Relaxed crystal structures

LaPb2 (Cmmm), relaxed in r2SCAN:
{"group": "Cmmm", "cell": {"a": 4.701, "b": 16.536, "c": 4.832}, "sites": [["La", "4i", 0, 0.3545, 0], ["Pb", "2a", 0, 0, 0], ["Pb", "2c", 0.5, 0, 0.5], ["Pb", "4j", 0, 0.1827, 0.5]]}

Ba2Sr (Cmmm), relaxed in r2SCAN:
{"group": "Cmmm", "cell": {"a": 7.024, "b": 15.028, "c": 7.02}, "sites": [["Sr", "4i", 0, 0.3301, 0], ["Ba", "2a", 0, 0, 0], ["Ba", "2c", 0.5, 0, 0.5], ["Ba", "4j", 0, 0.1684, 0.5]]}

Ra5Ba (Cmmm), relaxed in r2SCAN:
{"group": "Cmmm", "cell": {"a": 7.402, "b": 15.649, "c": 7.402}, "sites": [["Ra", "4i", 0, 0.3345, 0], ["Ba", "2a", 0, 0, 0], ["Ra", "2c", 0.5, 0, 0.5], ["Ra", "4j", 0, 0.1653, 0.5]]}

Ra5Ba (Cmmm), relaxed in r2SCAN:
{"group": "Cmmm", "cell": {"a": 7.383, "b": 22.133, "c": 5.23}, "sites": [["Ra", "4i", 0, 0.333, 0], ["Ba", "2a", 0, 0, 0], ["Ra", "2c", 0.5, 0, 0.5], ["Ra", "4j", 0, 0.165, 0.5]]}

BaSr5 (Cmmm), relaxed in r2SCAN:
{"group": "Cmmm", "cell": {"a": 6.15, "b": 18.45, "c": 6.174}, "sites": [["Sr", "4i", 0, 0.3309, 0], ["Ba", "2a", 0, 0, 0], ["Sr", "2c", 0.5, 0, 0.5], ["Sr", "4j", 0, 0.1685, 0.5]]}

Ra5Ac (Cmmm), relaxed in r2SCAN:
{"group": "Cmmm", "cell": {"a": 7.16, "b": 15.374, "c": 7.15}, "sites": [["Ra", "4i", 0, 0.337, 0], ["Ac", "2a", 0, 0, 0], ["Ra", "2c", 0.5, 0, 0.5], ["Ra", "4j", 0, 0.1589, 0.5]]}
